Relaxed structures from a DFT study of these cases:
- a single Co adatom on bare cubic TaN(100), distorted
- a 2-atom Co cluster on bare cubic TaN(100), distorted
- a 3-atom Co cluster on bare cubic TaN(100), distorted
- a 4-atom Co cluster on bare cubic TaN(100), distorted
- a 5-atom Co cluster on bare cubic TaN(100), distorted
- a 6-atom Co cluster on bare cubic TaN(100), distorted

They can include metastable forms and reference structures, such as a clean host or a free molecule. Learned potentials proposed many of the starting structures, and made any amorphous part.

A slab (Co5N48Ta48, net moment 5.1 μB), relaxed in RPBE with the first 32 atoms held:
101
Lattice="12.4087 0 0 0 12.4087 0 0 0 23.4" pbc="T T F"
N 0 0 2
N 3.102 0 2
N 6.204 0 2
N 9.307 0 2
Ta 1.551 1.551 2
Ta 4.653 1.551 2
Ta 7.755 1.551 2
Ta 10.858 1.551 2
N 0 3.102 2
N 3.102 3.102 2
N 6.204 3.102 2
N 9.307 3.102 2
Ta 1.551 4.653 2
Ta 4.653 4.653 2
Ta 7.755 4.653 2
Ta 10.858 4.653 2
N 0 6.204 2
N 3.102 6.204 2
N 6.204 6.204 2
N 9.307 6.204 2
Ta 1.551 7.755 2
Ta 4.653 7.755 2
Ta 7.755 7.755 2
Ta 10.858 7.755 2
N 0 9.306 2
N 3.102 9.306 2
N 6.204 9.306 2
N 9.307 9.306 2
Ta 1.551 10.858 2
Ta 4.653 10.858 2
Ta 7.755 10.858 2
Ta 10.858 10.858 2
Ta 3.203 9.334 4.132
Ta 2.964 12.393 4.144
Ta 0.168 0.005 4.173
N 4.669 1.4 4.188
N 10.855 1.397 4.173
N 1.55 1.704 4.228
N 7.726 1.715 4.172
Ta 6.057 3.12 4.164
Ta 12.265 3.097 4.181
N 1.563 4.489 4.175
N 7.726 4.525 4.179
N 4.638 4.824 4.188
N 10.88 4.802 4.156
Ta 0.145 6.2 4.173
Ta 6.304 6.239 4.215
N 4.618 7.63 4.211
N 10.886 7.611 4.15
N 1.52 7.916 4.195
N 7.786 7.914 4.18
Ta 6.073 9.282 4.162
Ta 12.257 9.334 4.194
N 1.535 10.73 4.198
N 7.75 10.701 4.171
N 4.66 10.968 4.165
N 10.863 11.05 4.17
Ta 6.316 12.4 4.195
Ta 9.201 0.011 4.297
Ta 3.228 3.08 4.318
Ta 9.41 3.113 4.269
Ta 2.98 6.23 4.341
Ta 9.222 6.209 4.275
Ta 9.44 9.322 4.255
N 12.36 0.01 6.34
Ta 7.817 1.525 6.304
Ta 10.768 1.593 6.341
Ta 4.612 4.633 6.325
Ta 1.597 4.729 6.32
Ta 7.836 4.734 6.337
Ta 10.749 4.713 6.321
Ta 7.845 7.675 6.324
Ta 10.751 7.707 6.31
N 3.156 9.343 6.271
Ta 7.823 10.909 6.307
Ta 10.754 10.858 6.33
N 3.129 12.25 6.291
Ta 4.576 1.594 6.403
Ta 1.63 7.688 6.399
Ta 4.617 7.7 6.412
N 6.197 9.327 6.408
N 12.385 9.303 6.425
Ta 1.627 1.633 6.486
N 6.203 3.097 6.525
N 12.393 3.143 6.458
N 6.203 12.401 6.501
N 6.216 6.198 6.638
N 12.403 6.225 6.584
N 3.073 3.192 6.71
N 9.262 9.291 6.736
N 9.32 0.017 6.795
N 9.263 3.132 6.754
N 3.143 6.16 6.78
Ta 1.517 10.751 6.893
Ta 4.696 10.848 6.924
N 9.313 6.205 7.001
Co 0.442 0.151 8.189
Co 2.949 0.234 8.197
Co 3.124 9.248 8.185
Co 1.861 10.902 9.315
Co 4.257 10.984 9.306

A slab (Co5N48Ta48, net moment 7.8 μB), relaxed in r2SCAN+rVV10 with the first 32 atoms held:
101
Lattice="12.4087 0 0 0 12.4087 0 0 0 23.4" pbc="T T F"
N 0 0 2
N 3.102 0 2
N 6.204 0 2
N 9.307 0 2
Ta 1.551 1.551 2
Ta 4.653 1.551 2
Ta 7.755 1.551 2
Ta 10.858 1.551 2
N 0 3.102 2
N 3.102 3.102 2
N 6.204 3.102 2
N 9.307 3.102 2
Ta 1.551 4.653 2
Ta 4.653 4.653 2
Ta 7.755 4.653 2
Ta 10.858 4.653 2
N 0 6.204 2
N 3.102 6.204 2
N 6.204 6.204 2
N 9.307 6.204 2
Ta 1.551 7.755 2
Ta 4.653 7.755 2
Ta 7.755 7.755 2
Ta 10.858 7.755 2
N 0 9.306 2
N 3.102 9.306 2
N 6.204 9.306 2
N 9.307 9.306 2
Ta 1.551 10.858 2
Ta 4.653 10.858 2
Ta 7.755 10.858 2
Ta 10.858 10.858 2
Ta 2.928 0.027 4.128
Ta 0.191 0.066 4.094
N 4.655 1.386 4.13
N 10.826 1.385 4.145
N 7.798 1.731 4.104
Ta 3.274 3.112 4.138
Ta 9.491 3.119 4.108
N 10.858 4.834 4.136
N 4.634 4.854 4.114
Ta 2.911 6.212 4.128
Ta 9.141 6.21 4.137
N 4.633 7.587 4.135
N 7.763 7.941 4.095
Ta 3.293 9.322 4.106
Ta 12.237 9.274 4.111
N 1.534 10.703 4.108
N 7.754 10.675 4.146
N 10.9 11.034 4.125
N 4.66 11.052 4.141
N 1.607 1.755 4.218
Ta 6.085 3.119 4.23
N 1.56 4.483 4.15
N 7.782 4.478 4.165
Ta 6.324 6.209 4.239
N 10.833 7.569 4.152
N 1.569 7.932 4.163
Ta 6.059 9.319 4.232
Ta 9.482 9.314 4.164
Ta 9.169 12.387 4.166
Ta 12.305 3.083 4.279
Ta 0.129 6.22 4.288
Ta 6.333 12.404 4.254
N 12.316 0.001 6.218
N 3.211 0.088 6.248
Ta 7.714 1.478 6.2
Ta 4.771 1.636 6.233
Ta 4.771 4.629 6.21
Ta 10.958 4.61 6.233
Ta 1.505 4.742 6.24
Ta 7.681 4.689 6.249
Ta 7.692 7.717 6.204
N 3.135 9.234 6.245
N 12.385 9.32 6.246
Ta 7.66 10.853 6.225
Ta 10.985 1.672 6.279
Ta 1.459 7.71 6.347
Ta 10.912 7.724 6.288
Ta 4.756 7.768 6.258
Ta 4.738 10.813 6.327
Ta 10.753 10.795 6.339
Ta 1.563 10.887 6.294
Ta 1.492 1.571 6.443
N 3.132 3.128 6.395
N 9.322 3.111 6.396
N 3.114 6.214 6.399
N 9.298 6.187 6.44
N 9.26 9.272 6.437
N 9.292 12.396 6.438
N 6.173 0.003 6.637
N 6.302 3.11 6.659
N 0.089 3.162 6.685
N 6.193 6.2 6.709
N 12.36 6.181 6.693
N 6.251 9.284 6.672
Co 0.238 9.642 8.116
Co 2.753 9.645 8.127
Co 0.255 12.132 8.089
Co 2.674 12.167 8.088
Co 1.486 10.902 9.596

A slab (Co5N48Ta48, net moment 6.6 μB), relaxed in RPBE with the first 32 atoms held:
101
Lattice="12.4087 0 0 0 12.4087 0 0 0 23.4" pbc="T T F"
N 0 0 2
N 3.102 0 2
N 6.204 0 2
N 9.307 0 2
Ta 1.551 1.551 2
Ta 4.653 1.551 2
Ta 7.755 1.551 2
Ta 10.858 1.551 2
N 0 3.102 2
N 3.102 3.102 2
N 6.204 3.102 2
N 9.307 3.102 2
Ta 1.551 4.653 2
Ta 4.653 4.653 2
Ta 7.755 4.653 2
Ta 10.858 4.653 2
N 0 6.204 2
N 3.102 6.204 2
N 6.204 6.204 2
N 9.307 6.204 2
Ta 1.551 7.755 2
Ta 4.653 7.755 2
Ta 7.755 7.755 2
Ta 10.858 7.755 2
N 0 9.306 2
N 3.102 9.306 2
N 6.204 9.306 2
N 9.307 9.306 2
Ta 1.551 10.858 2
Ta 4.653 10.858 2
Ta 7.755 10.858 2
Ta 10.858 10.858 2
Ta 0.148 0.057 4.121
N 4.625 4.817 4.145
N 7.763 7.907 4.148
Ta 2.948 0.033 4.151
N 4.665 1.384 4.162
N 10.827 1.408 4.205
N 7.772 1.704 4.172
Ta 3.253 3.092 4.194
Ta 9.439 3.122 4.165
N 1.561 4.485 4.167
N 7.757 4.505 4.196
N 10.878 4.806 4.171
Ta 2.938 6.214 4.203
Ta 9.186 6.195 4.2
N 4.628 7.604 4.158
N 10.861 7.583 4.164
N 1.556 7.926 4.205
Ta 3.264 9.319 4.161
Ta 6.076 9.315 4.241
Ta 9.454 9.304 4.21
Ta 12.258 9.296 4.157
N 1.54 10.723 4.18
N 7.761 10.688 4.157
N 4.646 11.03 4.193
N 10.88 11.019 4.19
Ta 9.19 12.395 4.233
N 1.578 1.722 4.293
Ta 6.089 3.111 4.255
Ta 12.306 3.078 4.319
Ta 0.133 6.215 4.313
Ta 6.296 6.202 4.265
Ta 6.309 12.397 4.302
N 12.36 0.02 6.3
N 3.163 0.071 6.32
Ta 7.713 1.508 6.305
Ta 4.741 1.607 6.321
Ta 10.923 4.633 6.317
Ta 1.504 4.707 6.312
Ta 4.748 4.699 6.304
Ta 7.674 4.718 6.35
Ta 4.762 7.7 6.327
Ta 7.683 7.686 6.306
Ta 10.85 7.746 6.336
Ta 7.702 10.888 6.296
Ta 10.941 1.649 6.387
Ta 1.507 7.706 6.428
N 3.174 9.239 6.36
N 12.373 9.281 6.359
Ta 10.774 10.83 6.439
Ta 1.55 10.868 6.402
Ta 4.741 10.853 6.415
Ta 1.483 1.637 6.533
N 3.126 3.132 6.502
N 9.296 3.119 6.515
N 9.254 9.285 6.537
N 9.3 0.022 6.571
N 3.113 6.198 6.561
N 9.297 6.182 6.597
N 6.255 3.122 6.741
N 12.371 6.21 6.749
N 6.238 9.291 6.694
N 6.196 0.014 6.766
N 0.032 3.175 6.815
N 6.215 6.192 6.961
Co 0.222 9.693 8.235
Co 2.727 9.672 8.23
Co 0.237 12.175 8.196
Co 2.697 12.203 8.2
Co 1.484 10.94 9.733

A slab (Co6N48Ta48, net moment 5.1 μB), relaxed in PBEsol with the first 32 atoms held:
102
Lattice="12.4087 0 0 0 12.4087 0 0 0 23.4" pbc="T T F"
N 0 0 2
N 3.102 0 2
N 6.204 0 2
N 9.307 0 2
Ta 1.551 1.551 2
Ta 4.653 1.551 2
Ta 7.755 1.551 2
Ta 10.858 1.551 2
N 0 3.102 2
N 3.102 3.102 2
N 6.204 3.102 2
N 9.307 3.102 2
Ta 1.551 4.653 2
Ta 4.653 4.653 2
Ta 7.755 4.653 2
Ta 10.858 4.653 2
N 0 6.204 2
N 3.102 6.204 2
N 6.204 6.204 2
N 9.307 6.204 2
Ta 1.551 7.755 2
Ta 4.653 7.755 2
Ta 7.755 7.755 2
Ta 10.858 7.755 2
N 0 9.306 2
N 3.102 9.306 2
N 6.204 9.306 2
N 9.307 9.306 2
Ta 1.551 10.858 2
Ta 4.653 10.858 2
Ta 7.755 10.858 2
Ta 10.858 10.858 2
Ta 2.942 0.014 4.103
N 10.861 1.388 4.122
N 7.753 1.714 4.122
Ta 3.262 3.087 4.103
Ta 6.039 3.109 4.129
N 1.542 4.494 4.134
N 7.753 4.492 4.129
N 10.868 4.822 4.11
Ta 0.145 6.213 4.14
Ta 6.343 6.195 4.145
N 4.652 7.586 4.105
N 10.865 7.597 4.111
N 1.553 7.925 4.105
N 7.748 7.914 4.111
Ta 6.059 9.297 4.139
Ta 12.27 9.316 4.145
N 7.744 10.689 4.11
N 4.663 11.016 4.134
N 10.86 11.019 4.129
Ta 0.165 12.402 4.129
N 4.663 1.4 4.166
N 1.541 1.702 4.166
Ta 9.427 3.105 4.195
Ta 12.269 3.105 4.159
N 4.651 4.805 4.169
Ta 2.968 6.19 4.203
Ta 9.183 6.204 4.192
Ta 3.237 9.32 4.203
Ta 9.431 9.306 4.192
N 1.554 10.705 4.169
Ta 6.344 12.406 4.159
Ta 9.186 12.406 4.195
N 3.14 0.015 6.188
Ta 7.835 1.522 6.232
Ta 10.778 1.58 6.232
N 3.064 3.088 6.188
Ta 10.803 4.649 6.201
Ta 7.819 4.702 6.238
Ta 1.577 7.692 6.196
Ta 7.817 7.733 6.204
Ta 4.628 7.818 6.196
Ta 10.795 7.777 6.204
Ta 10.794 10.808 6.238
Ta 7.811 10.862 6.201
N 6.306 3.122 6.266
Ta 1.588 4.715 6.269
Ta 4.616 10.796 6.27
N 12.307 12.389 6.266
N 12.364 3.152 6.41
Ta 4.6 4.753 6.372
N 6.209 6.242 6.429
N 12.404 9.269 6.429
Ta 1.604 10.758 6.372
N 6.249 12.358 6.409
Ta 4.746 1.457 6.508
Ta 1.458 1.645 6.51
N 12.387 6.215 6.46
N 6.225 9.296 6.459
N 9.284 3.127 6.585
N 9.338 6.222 6.616
N 3.125 6.263 6.55
N 3.079 9.247 6.55
N 9.274 9.288 6.616
N 9.33 12.384 6.585
Co 5.682 3.117 7.994
Co 3.316 3.192 7.973
Co 2.889 12.317 7.973
Co 0.522 12.393 7.994
Co 4.275 1.463 9.014
Co 1.931 1.637 9.015

A slab (Co6N48Ta48, net moment 4.9 μB), relaxed in PBEsol with the first 32 atoms held:
102
Lattice="12.4087 0 0 0 12.4087 0 0 0 23.4" pbc="T T F"
N 0 0 2
N 3.102 0 2
N 6.204 0 2
N 9.307 0 2
Ta 1.551 1.551 2
Ta 4.653 1.551 2
Ta 7.755 1.551 2
Ta 10.858 1.551 2
N 0 3.102 2
N 3.102 3.102 2
N 6.204 3.102 2
N 9.307 3.102 2
Ta 1.551 4.653 2
Ta 4.653 4.653 2
Ta 7.755 4.653 2
Ta 10.858 4.653 2
N 0 6.204 2
N 3.102 6.204 2
N 6.204 6.204 2
N 9.307 6.204 2
Ta 1.551 7.755 2
Ta 4.653 7.755 2
Ta 7.755 7.755 2
Ta 10.858 7.755 2
N 0 9.306 2
N 3.102 9.306 2
N 6.204 9.306 2
N 9.307 9.306 2
Ta 1.551 10.858 2
Ta 4.653 10.858 2
Ta 7.755 10.858 2
Ta 10.858 10.858 2
Ta 6.333 0.034 4.144
N 10.852 1.373 4.108
N 1.542 1.71 4.122
Ta 3.26 3.126 4.102
Ta 6.034 3.078 4.088
N 1.529 4.498 4.149
N 7.751 4.489 4.133
N 10.851 4.83 4.109
Ta 2.961 6.17 4.136
Ta 9.152 6.216 4.144
N 4.648 7.586 4.118
N 10.835 7.603 4.111
N 1.581 7.91 4.131
N 7.75 7.93 4.108
N 1.565 10.683 4.107
N 7.731 10.708 4.123
N 4.65 11.03 4.118
N 10.856 11.015 4.11
Ta 9.147 12.397 4.143
Ta 2.952 0.003 4.159
N 4.627 1.406 4.186
N 7.761 1.709 4.154
Ta 9.428 3.103 4.183
Ta 12.281 3.099 4.189
N 4.668 4.8 4.177
Ta 0.137 6.218 4.168
Ta 6.349 6.2 4.175
Ta 3.254 9.305 4.162
Ta 6.068 9.317 4.208
Ta 9.424 9.321 4.175
Ta 12.297 9.298 4.191
Ta 0.127 12.396 4.168
Ta 10.895 1.568 6.196
N 3.041 3.068 6.171
N 6.204 3.109 6.176
Ta 10.829 4.636 6.196
Ta 1.465 7.747 6.248
Ta 4.713 7.836 6.229
Ta 7.745 7.783 6.198
Ta 10.89 7.802 6.202
Ta 4.685 10.764 6.233
Ta 7.763 10.816 6.24
Ta 10.884 10.812 6.203
Ta 1.497 10.866 6.197
Ta 1.478 1.516 6.252
Ta 7.866 1.599 6.349
Ta 7.783 4.647 6.274
Ta 1.415 4.651 6.344
N 3.116 6.301 6.27
N 6.207 12.338 6.302
N 6.246 6.244 6.448
N 3.064 12.356 6.41
N 9.344 12.389 6.419
Ta 4.529 1.485 6.545
N 9.359 3.103 6.517
N 12.371 3.104 6.528
Ta 4.767 4.723 6.517
N 9.309 6.236 6.465
N 12.326 6.21 6.501
N 3.072 9.297 6.465
N 9.33 9.296 6.548
N 0.001 9.317 6.617
N 6.246 9.314 6.614
N 12.366 12.382 6.563
Co 6.233 0.558 8.016
Co 6.3 2.924 7.972
Co 3.046 3.315 7.962
Co 3.054 5.684 7.988
Co 4.591 1.963 9.047
Co 4.733 4.304 9.029

A slab (Co6N48Ta48, net moment 5.3 μB), relaxed in PBEsol with the first 32 atoms held:
102
Lattice="12.4087 0 0 0 12.4087 0 0 0 23.4" pbc="T T F"
N 0 0 2
N 3.102 0 2
N 6.204 0 2
N 9.307 0 2
Ta 1.551 1.551 2
Ta 4.653 1.551 2
Ta 7.755 1.551 2
Ta 10.858 1.551 2
N 0 3.102 2
N 3.102 3.102 2
N 6.204 3.102 2
N 9.307 3.102 2
Ta 1.551 4.653 2
Ta 4.653 4.653 2
Ta 7.755 4.653 2
Ta 10.858 4.653 2
N 0 6.204 2
N 3.102 6.204 2
N 6.204 6.204 2
N 9.307 6.204 2
Ta 1.551 7.755 2
Ta 4.653 7.755 2
Ta 7.755 7.755 2
Ta 10.858 7.755 2
N 0 9.306 2
N 3.102 9.306 2
N 6.204 9.306 2
N 9.307 9.306 2
Ta 1.551 10.858 2
Ta 4.653 10.858 2
Ta 7.755 10.858 2
Ta 10.858 10.858 2
Ta 0.149 0.001 4.14
Ta 6.353 0.011 4.146
N 4.648 1.38 4.141
N 10.88 1.401 4.133
N 7.77 1.722 4.102
Ta 3.242 3.109 4.101
Ta 6.049 3.079 4.142
N 7.735 4.476 4.113
N 10.877 4.829 4.113
Ta 0.153 6.227 4.138
Ta 2.963 6.194 4.101
N 10.84 7.585 4.102
N 1.559 7.924 4.142
N 7.736 7.905 4.132
Ta 6.056 9.305 4.141
Ta 12.264 9.295 4.148
N 1.533 10.685 4.107
N 7.752 10.704 4.114
N 4.673 11.03 4.107
N 10.863 11.011 4.115
Ta 2.978 0.004 4.192
Ta 9.198 0.009 4.196
N 1.545 1.702 4.153
Ta 9.442 3.111 4.188
Ta 12.299 3.117 4.15
N 1.548 4.522 4.168
N 4.657 4.786 4.166
Ta 6.317 6.191 4.15
Ta 9.169 6.194 4.185
N 4.661 7.603 4.154
Ta 3.228 9.302 4.193
Ta 9.416 9.298 4.199
Ta 7.8 1.512 6.193
Ta 10.77 1.555 6.247
N 3.093 3.137 6.186
Ta 10.751 4.631 6.226
Ta 7.86 4.666 6.226
N 3.103 6.183 6.184
Ta 7.842 7.761 6.245
Ta 10.813 7.801 6.193
Ta 10.807 10.838 6.208
Ta 1.578 10.856 6.191
Ta 4.626 10.854 6.192
Ta 7.808 10.869 6.206
Ta 1.611 1.446 6.338
Ta 4.623 1.513 6.289
N 12.31 3.095 6.316
N 6.307 6.213 6.316
Ta 1.58 7.803 6.286
Ta 4.593 7.861 6.339
N 6.256 3.053 6.374
N 12.357 6.252 6.368
N 6.22 9.338 6.42
N 12.394 12.377 6.414
N 12.392 9.326 6.492
N 3.087 9.366 6.547
N 3.119 12.348 6.539
N 6.221 12.39 6.48
N 9.281 3.07 6.608
Ta 4.74 4.511 6.556
Ta 1.464 4.797 6.574
N 9.331 6.236 6.594
N 9.302 9.331 6.623
N 9.313 12.384 6.611
Co 2.951 2.976 7.983
Co 0.577 3.056 8.018
Co 5.627 6.24 8.015
Co 3.254 6.311 7.981
Co 4.27 4.594 9.035
Co 1.941 4.696 9.042

A slab (Co6N48Ta48, net moment 4.7 μB), relaxed in PBEsol with the first 32 atoms held:
102
Lattice="12.4087 0 0 0 12.4087 0 0 0 23.4" pbc="T T F"
N 0 0 2
N 3.102 0 2
N 6.204 0 2
N 9.307 0 2
Ta 1.551 1.551 2
Ta 4.653 1.551 2
Ta 7.755 1.551 2
Ta 10.858 1.551 2
N 0 3.102 2
N 3.102 3.102 2
N 6.204 3.102 2
N 9.307 3.102 2
Ta 1.551 4.653 2
Ta 4.653 4.653 2
Ta 7.755 4.653 2
Ta 10.858 4.653 2
N 0 6.204 2
N 3.102 6.204 2
N 6.204 6.204 2
N 9.307 6.204 2
Ta 1.551 7.755 2
Ta 4.653 7.755 2
Ta 7.755 7.755 2
Ta 10.858 7.755 2
N 0 9.306 2
N 3.102 9.306 2
N 6.204 9.306 2
N 9.307 9.306 2
Ta 1.551 10.858 2
Ta 4.653 10.858 2
Ta 7.755 10.858 2
Ta 10.858 10.858 2
Ta 2.94 0.011 4.106
N 10.858 1.385 4.12
N 7.755 1.717 4.12
Ta 3.265 3.09 4.106
Ta 6.034 3.106 4.12
N 1.534 4.495 4.128
N 7.752 4.487 4.129
N 10.872 4.819 4.108
Ta 0.146 6.217 4.131
Ta 6.344 6.194 4.146
N 4.651 7.585 4.107
N 10.864 7.596 4.111
N 1.554 7.926 4.107
N 7.75 7.915 4.111
Ta 6.059 9.294 4.13
Ta 12.269 9.317 4.146
N 7.742 10.691 4.108
N 4.67 11.016 4.128
N 10.861 11.024 4.128
Ta 0.171 12.404 4.12
Ta 6.348 0.001 4.154
Ta 9.187 -0.001 4.2
N 4.659 1.397 4.165
N 1.546 1.704 4.165
Ta 9.426 3.103 4.2
Ta 12.265 3.101 4.154
N 4.653 4.807 4.176
Ta 2.971 6.189 4.216
Ta 9.184 6.201 4.204
Ta 3.233 9.321 4.216
Ta 9.429 9.31 4.204
N 1.551 10.703 4.176
N 3.145 0.012 6.189
Ta 7.838 1.525 6.23
Ta 10.776 1.577 6.23
N 3.059 3.091 6.189
Ta 7.823 4.703 6.236
Ta 10.798 4.65 6.198
Ta 1.583 7.685 6.197
Ta 7.824 7.735 6.199
Ta 4.621 7.825 6.197
Ta 10.788 7.775 6.2
Ta 10.79 10.807 6.236
Ta 7.815 10.86 6.197
N 6.303 3.125 6.251
Ta 1.597 4.729 6.26
Ta 4.606 10.781 6.26
N 12.31 12.385 6.25
N 12.368 3.158 6.398
Ta 4.599 4.758 6.375
N 6.21 6.243 6.419
N 12.403 9.268 6.42
Ta 1.606 10.753 6.375
N 6.245 12.353 6.398
Ta 4.756 1.454 6.5
Ta 1.449 1.648 6.501
N 12.389 6.214 6.45
N 6.224 9.296 6.45
N 9.283 3.126 6.588
N 9.341 6.22 6.624
N 3.135 6.266 6.565
N 3.069 9.244 6.565
N 9.272 9.29 6.624
N 9.33 12.385 6.588
Co 0.508 0.001 7.979
Co 5.697 3.1 7.979
Co 3.333 3.192 7.964
Co 2.872 12.317 7.964
Co 4.273 1.458 9
Co 1.932 1.642 9

A slab (Co6N48Ta48, net moment 4.7 μB), relaxed in PBEsol with the first 32 atoms held:
102
Lattice="12.4087 0 0 0 12.4087 0 0 0 23.4" pbc="T T F"
N 0 0 2
N 3.102 0 2
N 6.204 0 2
N 9.307 0 2
Ta 1.551 1.551 2
Ta 4.653 1.551 2
Ta 7.755 1.551 2
Ta 10.858 1.551 2
N 0 3.102 2
N 3.102 3.102 2
N 6.204 3.102 2
N 9.307 3.102 2
Ta 1.551 4.653 2
Ta 4.653 4.653 2
Ta 7.755 4.653 2
Ta 10.858 4.653 2
N 0 6.204 2
N 3.102 6.204 2
N 6.204 6.204 2
N 9.307 6.204 2
Ta 1.551 7.755 2
Ta 4.653 7.755 2
Ta 7.755 7.755 2
Ta 10.858 7.755 2
N 0 9.306 2
N 3.102 9.306 2
N 6.204 9.306 2
N 9.307 9.306 2
Ta 1.551 10.858 2
Ta 4.653 10.858 2
Ta 7.755 10.858 2
Ta 10.858 10.858 2
Ta 9.146 0.011 4.106
N 4.654 1.384 4.121
N 1.552 1.718 4.122
Ta 9.469 3.092 4.105
Ta 12.24 3.108 4.122
N 1.548 4.488 4.129
N 7.738 4.495 4.131
N 4.67 4.819 4.108
Ta 0.141 6.196 4.143
Ta 6.353 6.218 4.127
N 4.66 7.596 4.111
N 10.856 7.584 4.109
N 1.548 7.915 4.112
N 7.76 7.926 4.11
Ta 6.065 9.316 4.143
Ta 12.263 9.293 4.128
N 1.537 10.691 4.108
N 4.66 11.023 4.129
N 10.877 11.015 4.13
Ta 6.375 12.403 4.122
Ta 0.146 0.002 4.151
Ta 2.985 0 4.2
N 10.863 1.398 4.165
N 7.752 1.704 4.165
Ta 3.221 3.102 4.201
Ta 6.061 3.1 4.153
N 10.86 4.808 4.174
Ta 2.982 6.201 4.204
Ta 9.178 6.189 4.218
Ta 3.225 9.31 4.203
Ta 9.437 9.321 4.218
N 7.756 10.703 4.175
N 9.351 0.014 6.189
Ta 1.636 1.527 6.232
Ta 4.571 1.574 6.232
N 9.265 3.087 6.189
Ta 4.592 4.648 6.197
Ta 1.623 4.703 6.236
Ta 1.625 7.734 6.201
Ta 7.795 7.689 6.2
Ta 4.582 7.777 6.201
Ta 10.822 7.821 6.199
Ta 4.585 10.808 6.236
Ta 1.615 10.862 6.197
N 0.101 3.127 6.252
Ta 7.812 4.732 6.264
Ta 10.803 10.778 6.264
N 6.107 12.384 6.252
N 6.165 3.159 6.396
Ta 10.803 4.756 6.374
N 0.009 6.242 6.417
N 6.189 6.214 6.443
N 0.019 9.297 6.444
N 6.199 9.268 6.417
Ta 7.812 10.754 6.374
N 0.043 12.352 6.395
Ta 10.963 1.452 6.499
Ta 7.652 1.65 6.5
N 3.081 3.125 6.593
N 3.139 6.22 6.629
N 9.342 6.268 6.572
N 9.275 9.243 6.572
N 3.068 9.291 6.628
N 3.127 12.386 6.594
Co 6.713 0.007 7.981
Co 11.904 3.094 7.981
Co 9.542 3.191 7.965
Co 9.075 12.319 7.964
Co 10.48 1.454 8.999
Co 8.137 1.647 9

A slab (Co6N48Ta48, net moment 6.7 μB), relaxed in PBEsol with the first 32 atoms held:
102
Lattice="12.4087 0 0 0 12.4087 0 0 0 23.4" pbc="T T F"
N 0 0 2
N 3.102 0 2
N 6.204 0 2
N 9.307 0 2
Ta 1.551 1.551 2
Ta 4.653 1.551 2
Ta 7.755 1.551 2
Ta 10.858 1.551 2
N 0 3.102 2
N 3.102 3.102 2
N 6.204 3.102 2
N 9.307 3.102 2
Ta 1.551 4.653 2
Ta 4.653 4.653 2
Ta 7.755 4.653 2
Ta 10.858 4.653 2
N 0 6.204 2
N 3.102 6.204 2
N 6.204 6.204 2
N 9.307 6.204 2
Ta 1.551 7.755 2
Ta 4.653 7.755 2
Ta 7.755 7.755 2
Ta 10.858 7.755 2
N 0 9.306 2
N 3.102 9.306 2
N 6.204 9.306 2
N 9.307 9.306 2
Ta 1.551 10.858 2
Ta 4.653 10.858 2
Ta 7.755 10.858 2
Ta 10.858 10.858 2
Ta 0.156 0.013 4.129
Ta 2.946 0.014 4.129
N 4.656 1.393 4.117
N 10.854 1.393 4.116
N 7.755 1.725 4.113
N 1.551 4.478 4.096
N 7.756 4.506 4.123
N 4.665 4.826 4.104
N 10.844 4.826 4.103
Ta 0.161 6.201 4.137
Ta 2.939 6.201 4.137
N 4.641 7.588 4.126
N 10.869 7.587 4.125
N 1.55 7.895 4.121
N 7.755 7.937 4.103
Ta 3.248 9.304 4.099
Ta 12.262 9.304 4.098
N 1.551 10.706 4.107
N 7.756 10.687 4.114
N 4.65 11.027 4.143
N 10.859 11.027 4.143
Ta 6.338 0.002 4.166
Ta 9.172 0.003 4.165
N 1.551 1.718 4.175
Ta 3.224 3.092 4.197
Ta 6.076 3.112 4.198
Ta 9.435 3.111 4.196
Ta 12.287 3.092 4.199
Ta 6.341 6.219 4.167
Ta 9.168 6.219 4.166
Ta 6.05 9.314 4.204
Ta 9.461 9.313 4.203
Ta 4.705 1.637 6.224
Ta 7.753 1.572 6.201
Ta 10.81 1.638 6.224
Ta 1.548 4.635 6.193
Ta 4.671 4.596 6.19
Ta 7.752 4.641 6.212
Ta 10.845 4.596 6.189
Ta 7.753 7.75 6.19
N 0.066 9.166 6.199
N 3.036 9.166 6.198
Ta 7.754 10.844 6.198
N 3.195 0.073 6.258
N 12.315 0.071 6.259
Ta 4.722 7.828 6.265
Ta 10.791 7.829 6.265
Ta 1.55 10.776 6.288
Ta 4.74 10.833 6.334
Ta 10.771 10.834 6.334
Ta 1.549 1.604 6.353
N 3.114 6.192 6.385
N 12.395 6.193 6.388
N 6.218 0.004 6.49
N 9.292 0.005 6.486
N 6.2 6.197 6.504
N 9.309 6.196 6.498
N 6.273 9.302 6.543
N 9.237 9.302 6.539
N 3.114 3.112 6.552
N 6.241 3.129 6.6
N 9.27 3.13 6.591
N 12.397 3.112 6.56
Ta 1.55 7.63 6.777
Co 3.143 9.627 7.985
Co 12.365 9.628 7.986
Co 0.33 12.036 8.009
Co 2.768 12.037 8.008
Co 1.549 8.215 9.029
Co 1.55 10.573 9.302
